Relaxed structures: Pnma SrZrO3(001) on F-43m BeTe(110)

1 cell of SrZrO3(001) on 2 of BeTe(110), with [100] along [001]; the film is strained by −2.7% and −3.1% in the plane and +2.3% along its normal. The learned potential PET-MAD placed the film on the substrate, for up to three pairs of terminations. DFT then relaxed up to 6 Å on each side of the interface, with the rest of the substrate held and the rest of the film rigid, and the same atoms of each slab alone.

The interface (20 Be, 42 O, 14 Sr, 20 Te and 14 Zr atoms), relaxed in r2SCAN+rVV10:
110
Lattice="0 5.6448 0 -7.983 0 0 0 0 53.76" pbc="T T F"
Te -7.978 1.301 7.199
Te -3.986 1.301 7.199
Be -5.982 2.413 7.84
Be -1.99 2.413 7.84
Be -7.981 0.013 9.281
Be -3.989 0.013 9.281
Te -5.985 4.237 9.363
Te -1.993 4.237 9.363
Te -7.981 1.399 11.328
Te -3.989 1.399 11.328
Be -5.985 2.812 11.354
Be -1.994 2.812 11.354
Be -3.991 0 13.324
Be 0 0 13.324
Te -5.987 4.234 13.324
Te -1.996 4.234 13.324
Te -3.991 1.411 15.32
Te 0 1.411 15.32
Be -5.987 2.822 15.32
Be -1.996 2.822 15.32
Be -3.991 0 17.316
Be 0 0 17.316
Te -5.987 4.234 17.316
Te -1.996 4.234 17.316
Te -3.991 1.411 19.311
Te 0 1.411 19.311
Be -5.987 2.822 19.311
Be -1.996 2.822 19.311
Te -5.989 4.241 21.284
Te -1.996 4.225 21.292
Be -3.987 5.635 21.299
Be -0.006 5.636 21.3
Be -5.988 2.8 23.232
Te -7.979 1.407 23.288
Te -3.999 1.405 23.286
Be -1.998 2.82 23.28
Te -5.989 4.07 25.278
Te -1.998 4.251 25.255
Be -7.856 0.103 25.367
Be -4.124 0.104 25.365
O -7.835 0.75 26.757
O -4.146 0.751 26.755
Sr -1.999 1.862 27.44
Sr -5.991 1.994 27.926
Zr -3.981 4.838 28.114
Zr -0.017 4.838 28.117
O -1.999 5.205 28.334
O -5.99 4.666 28.483
O -3.701 2.969 28.927
O -0.297 2.969 28.928
O -7.967 0.228 29.84
O -4.015 0.228 29.836
O -5.991 2.247 30.446
Zr -7.978 2.049 30.833
Zr -4.004 2.048 30.83
Sr -2 4.819 30.91
Sr -5.989 4.959 31.009
O -2 2.058 31.247
O -7.77 3.641 32.177
O -4.212 3.632 32.184
O -7.653 0.868 32.541
O -4.334 0.856 32.531
O -1.998 5.01 33.346
Sr -2 1.955 33.849
Sr -5.989 2.218 33.815
Zr -3.995 4.911 33.832
Zr -0.003 4.909 33.832
O -5.991 4.816 34.316
O -3.655 3.32 35.133
O -0.338 3.308 35.123
O -3.662 0.495 35.489
O -0.334 0.484 35.498
O -5.992 2 36.304
Zr -3.995 2.088 36.789
Zr -0.004 2.087 36.789
Sr -2.001 4.777 36.771
Sr -5.988 5.04 36.805
O -1.998 2.179 37.274
O -7.657 3.691 38.079
O -4.331 3.678 38.09
O -4.334 0.856 38.444
O -7.653 0.868 38.454
O -1.998 5.01 39.259
Sr -5.989 2.218 39.728
Zr -3.995 4.911 39.745
Zr -0.003 4.909 39.745
Sr -2 1.955 39.762
O -5.991 4.816 40.229
O -3.655 3.32 41.047
O -0.338 3.308 41.036
O -3.662 0.495 41.402
O -0.334 0.484 41.411
O -5.989 2.009 42.249
Zr -3.986 2.059 42.718
Zr -0.01 2.057 42.716
Sr -2.002 4.798 42.724
Sr -5.991 5.045 42.67
O -1.998 2.284 43.196
O -7.678 3.764 43.919
O -4.308 3.762 43.924
O -7.779 0.828 44.351
O -4.194 0.826 44.35
Sr -1.995 1.946 45.661
Zr -7.921 4.686 45.66
Zr -4.055 4.685 45.663
O -1.995 5.1 45.681
Sr -5.987 1.97 45.758
O -5.987 5.185 46.209
O -3.945 3 46.596
O -0.044 3.002 46.594

The strained slab of Pnma SrZrO3(001) alone (42 O, 14 Sr and 14 Zr atoms), relaxed in r2SCAN+rVV10:
70
Lattice="0 5.6448 0 -7.983 0 0 0 0 33.6" pbc="T T F"
O -7.947 1.172 6.997
O -4.033 1.173 6.996
O -1.998 4.611 7.375
Sr -5.99 2.233 7.916
Sr -1.998 2.199 7.851
O -5.989 4.731 7.902
Zr -3.926 5.132 7.918
Zr -0.069 5.131 7.921
O -3.808 3.364 9.262
O -0.19 3.361 9.259
O -3.649 0.42 9.65
O -0.343 0.418 9.654
O -5.99 1.851 10.373
Sr -5.987 4.989 10.849
Zr -7.972 2.096 10.878
Zr -4.006 2.096 10.876
Sr -1.998 4.751 10.908
O -1.998 2.173 11.341
O -4.362 3.647 12.198
O -7.617 3.657 12.19
O -4.333 0.838 12.54
O -7.653 0.85 12.55
O -1.997 4.992 13.355
Sr -5.988 2.201 13.824
Zr -3.994 4.893 13.841
Zr -0.003 4.892 13.841
Sr -1.999 1.937 13.858
O -5.991 4.799 14.325
O -3.655 3.302 15.142
O -0.337 3.29 15.132
O -3.661 0.477 15.498
O -0.334 0.466 15.507
O -5.991 1.983 16.313
Zr -3.995 2.071 16.798
Zr -0.003 2.069 16.798
Sr -2 4.76 16.78
Sr -5.987 5.023 16.814
O -1.998 2.162 17.283
O -7.657 3.673 18.088
O -4.33 3.66 18.099
O -4.333 0.838 18.453
O -7.653 0.85 18.463
O -1.997 4.992 19.268
Sr -5.988 2.201 19.737
Sr -1.999 1.937 19.771
Zr -3.994 4.893 19.754
Zr -0.003 4.892 19.754
O -5.991 4.799 20.238
O -0.337 3.29 21.046
O -3.655 3.302 21.056
O -3.661 0.477 21.411
O -0.334 0.466 21.421
O -5.988 1.992 22.258
Zr -3.985 2.042 22.728
Zr -0.01 2.04 22.726
Sr -2.001 4.781 22.733
Sr -5.99 5.028 22.679
O -1.997 2.266 23.205
O -7.677 3.747 23.928
O -4.307 3.744 23.934
O -7.779 0.811 24.36
O -4.193 0.809 24.359
Sr -1.994 1.928 25.67
Zr -7.92 4.669 25.669
Zr -4.055 4.667 25.672
O -1.995 5.082 25.69
Sr -5.987 1.953 25.767
O -5.987 5.168 26.218
O -3.944 2.983 26.605
O -0.044 2.984 26.603

The interface (20 Be, 42 O, 14 Sr, 20 Te and 14 Zr atoms), relaxed in r2SCAN+rVV10:
110
Lattice="0 5.6448 0 -7.983 0 0 0 0 53.76" pbc="T T F"
Te -7.978 1.301 6.986
Te -3.986 1.301 6.986
Be -5.982 2.413 7.627
Be -1.99 2.413 7.627
Be -7.981 0.013 9.067
Be -3.989 0.013 9.067
Te -5.985 4.237 9.15
Te -1.993 4.237 9.15
Te -7.981 1.399 11.114
Te -3.989 1.399 11.114
Be -5.985 2.812 11.14
Be -1.994 2.812 11.14
Be -3.991 0 13.111
Be 0 0 13.111
Te -5.987 4.234 13.111
Te -1.996 4.234 13.111
Te -3.991 1.411 15.106
Te 0 1.411 15.106
Be -5.987 2.822 15.106
Be -1.996 2.822 15.106
Be -3.991 0 17.102
Be 0 0 17.102
Te -5.987 4.234 17.102
Te -1.996 4.234 17.102
Te -3.991 1.411 19.098
Te 0 1.411 19.098
Be -5.987 2.822 19.098
Be -1.996 2.822 19.098
Be -7.967 0.015 21.12
Te -5.992 4.221 21.096
Te -1.988 4.258 21.05
Be -4.006 5.634 21.06
Te -3.975 1.439 23.044
Be -1.939 2.803 22.968
Te -0.001 1.407 23.148
Be -6.01 2.829 23.114
Be -3.959 5.264 24.541
Te -1.978 4.034 25.012
Te -6.046 4.338 25.086
Be -0.159 0.09 25.316
O -0.318 0.515 26.781
O -4.527 2.398 27.171
Sr -2.517 1.513 27.89
O -2.584 4.734 27.942
Zr -4.523 4.147 27.994
Sr -6.513 1.533 28.12
Zr -0.574 4.518 28.111
O -6.545 4.275 28.389
O -0.849 2.771 29.16
O -4.513 0.278 29.485
O -4.15 3.217 29.716
O -0.608 5.62 29.746
O -6.545 1.824 30.569
Zr -4.535 1.667 30.986
Zr -0.526 1.701 31.006
Sr -6.434 4.539 30.951
Sr -2.546 4.517 30.973
O -2.524 1.543 31.402
O -0.311 3.319 32.228
O -4.864 3.213 32.401
O -4.875 0.456 32.643
O -0.211 0.468 32.653
O -2.539 4.61 33.459
Sr -6.53 1.819 33.927
Zr -4.536 4.511 33.944
Zr -0.544 4.509 33.945
Sr -2.541 1.555 33.961
O -6.532 4.417 34.428
O -4.196 2.92 35.246
O -0.879 2.908 35.236
O -4.203 0.095 35.601
O -0.875 0.084 35.611
O -6.533 1.601 36.416
Zr -4.536 1.688 36.901
Zr -0.545 1.687 36.901
Sr -2.542 4.378 36.884
Sr -6.529 4.64 36.918
O -2.539 1.779 37.386
O -4.872 3.278 38.202
O -0.215 3.291 38.192
O -4.875 0.456 38.556
O -0.211 0.468 38.566
O -2.539 4.61 39.372
Sr -6.53 1.819 39.84
Sr -2.541 1.555 39.874
Zr -4.536 4.511 39.857
Zr -0.544 4.509 39.858
O -6.532 4.417 40.342
O -0.879 2.908 41.149
O -4.196 2.92 41.159
O -4.203 0.095 41.514
O -0.875 0.084 41.524
O -6.535 1.704 42.324
Zr -0.537 1.642 42.826
Zr -4.539 1.709 42.815
Sr -6.496 4.557 42.791
Sr -2.543 4.41 42.852
O -2.54 1.738 43.276
O -0.304 3.383 44
O -4.947 0.223 44.2
O -4.776 3.112 44.342
O -0.248 0.487 44.535
O -2.537 4.582 45.619
Sr -2.521 1.691 45.739
Zr -0.484 4.311 45.745
Zr -4.594 4.806 45.81
Sr -6.494 1.769 45.881
O -6.512 4.436 46.317
O -0.633 2.644 46.733
O -4.457 0.818 46.822

The strained slab of Pnma SrZrO3(001) alone (42 O, 14 Sr and 14 Zr atoms), relaxed in r2SCAN+rVV10:
70
Lattice="0 5.6448 0 -7.983 0 0 0 0 33.6" pbc="T T F"
O -4.614 2.569 6.899
O -0.46 0.746 6.952
O -2.558 4.586 7.371
Sr -2.571 1.621 7.821
Zr -4.475 4.231 7.886
Zr -0.602 4.727 7.931
Sr -6.553 1.691 7.964
O -6.53 4.475 8.066
O -0.833 2.908 9.162
O -4.283 0.289 9.348
O -4.148 3.192 9.526
O -0.794 0.014 9.673
O -6.53 1.637 10.418
Sr -6.516 4.612 10.835
Zr -4.53 1.679 10.886
Zr -0.546 1.738 10.87
Sr -2.55 4.473 10.9
O -2.535 1.687 11.363
O -0.225 3.311 12.147
O -4.899 3.254 12.232
O -4.872 0.46 12.531
O -0.209 0.472 12.541
O -2.537 4.614 13.346
Sr -2.539 1.559 13.849
Sr -6.527 1.823 13.815
Zr -4.533 4.515 13.832
Zr -0.542 4.513 13.832
O -6.53 4.421 14.316
O -4.194 2.924 15.133
O -0.877 2.912 15.123
O -4.2 0.099 15.489
O -0.873 0.088 15.498
O -6.531 1.605 16.304
Zr -4.534 1.692 16.789
Zr -0.542 1.691 16.789
Sr -2.539 4.382 16.771
Sr -6.526 4.645 16.805
O -2.537 1.783 17.274
O -4.869 3.282 18.09
O -0.213 3.295 18.079
O -4.872 0.46 18.444
O -0.209 0.472 18.454
O -2.537 4.614 19.259
Sr -6.527 1.823 19.728
Zr -4.533 4.515 19.745
Zr -0.542 4.513 19.745
Sr -2.539 1.559 19.762
O -6.53 4.421 20.229
O -4.194 2.924 21.047
O -0.877 2.912 21.036
O -4.2 0.099 21.402
O -0.873 0.088 21.411
O -6.533 1.708 22.212
Zr -0.535 1.646 22.714
Zr -4.537 1.713 22.702
Sr -2.541 4.414 22.739
Sr -6.494 4.561 22.679
O -2.538 1.742 23.163
O -0.301 3.388 23.888
O -4.945 0.227 24.088
O -4.774 3.117 24.23
O -0.246 0.491 24.423
O -2.535 4.587 25.507
Sr -2.519 1.695 25.626
Zr -0.482 4.315 25.633
Zr -4.591 4.81 25.698
Sr -6.492 1.773 25.769
O -6.51 4.441 26.204
O -0.63 2.648 26.62
O -4.455 0.822 26.709
